Relaxed structures: P63/mmc Os(10-10) on P63/mmc PtSn(10-10)

2 cells of Os(10-10) on 1 of PtSn(10-10), with [0001] along [1-210]; the film is strained by +0.2% and −4.3% in the plane and +1.2% along its normal. The learned potential PET-MAD placed the film on the substrate, for up to three pairs of terminations. DFT then relaxed up to 6 Å on each side of the interface, with the rest of the substrate held and the rest of the film rigid, and the same atoms of each slab alone.

The strained slab of P63/mmc Os(10-10) alone (Os20), relaxed in r2SCAN+rVV10:
20
Lattice="4.1281 0 0 0 5.4663 0 0 0 24" pbc="T T F"
Os 4.11 1.361 6.843
Os 4.11 4.094 6.843
Os 2.047 2.728 7.594
Os 2.047 5.461 7.594
Os 4.111 2.728 9.19
Os 4.111 5.461 9.19
Os 2.046 1.361 9.985
Os 2.046 4.094 9.985
Os 4.111 1.361 11.587
Os 4.111 4.094 11.587
Os 2.046 2.728 12.397
Os 2.046 5.461 12.397
Os 4.11 2.725 14.003
Os 4.11 5.458 14.003
Os 2.046 1.36 14.806
Os 2.046 4.093 14.806
Os 4.11 1.361 16.38
Os 4.11 4.095 16.38
Os 2.042 2.728 17.083
Os 2.042 5.461 17.083
